Relaxed point defects in Zr24N31 (R3)

Each is one defect in a periodic cell, named by the atoms that it adds and removes. Nearby atoms may have rearranged, and its site needn't be the most stable one. Unless it was free, the lattice is the bulk crystal's, which may come from another functional.

O in place of one N atom (N30OZr24), relaxed in r2SCAN:
55
Lattice="-9.5532 0 0 4.7766 8.2733 0 -4.7766 -2.7578 -7.8625" pbc="T T T"
Zr -10.135 -1.723 -7.216
Zr -7.77 0.358 -7.216
Zr -10.755 1.365 -7.216
N -5.385 -0.479 -7.01
N -4.777 2.758 -6.96
N -1.669 3.849 -7.01
N -7.275 4.903 -7.01
Zr -3.505 -1.337 -6.197
Zr -8.958 3.704 -6.197
Zr -1.867 5.906 -6.197
N -9.553 0 -5.959
N -3.024 1.016 -5.983
N -7.161 2.111 -5.983
N -4.144 5.146 -5.983
Zr -5.376 1.013 -5.243
Zr -2.966 3.111 -5.243
Zr -5.988 4.149 -5.243
O 0 5.516 -5.212
N -7.161 -0.62 -4.984
N -0.659 2.382 -4.984
N -6.51 6.512 -4.984
Zr -1.78 0.358 -4.252
Zr -8.353 1.363 -4.252
Zr -4.197 6.553 -4.252
N -4.162 -0.413 -4.025
N -4.777 2.758 -4.012
N -7.829 3.811 -4.025
N -2.338 4.875 -4.025
Zr -0.608 3.742 -3.209
Zr 1.84 5.876 -3.209
Zr -1.232 6.928 -3.209
N -9.553 0 -2.99
N -6.531 1.017 -3.018
N -2.391 2.109 -3.018
N -5.407 5.148 -3.018
Zr -4.181 1.028 -2.295
Zr -6.573 3.107 -2.295
Zr -3.576 4.138 -2.295
N 0 5.516 -2.11
N -2.369 -0.631 -2.034
N -8.916 2.367 -2.034
N -3.046 6.538 -2.034
Zr -7.748 0.37 -1.339
Zr -1.223 1.379 -1.339
Zr -5.359 6.525 -1.339
N -5.405 -0.374 -1.07
N -1.75 3.78 -1.07
N 2.378 4.868 -1.07
N -4.777 2.758 -1.048
Zr 0.601 3.767 -0.307
Zr -1.815 5.869 -0.307
Zr 1.214 6.91 -0.307
N -3.029 1.005 -0.079
N -7.168 2.121 -0.079
N -4.133 5.148 -0.079
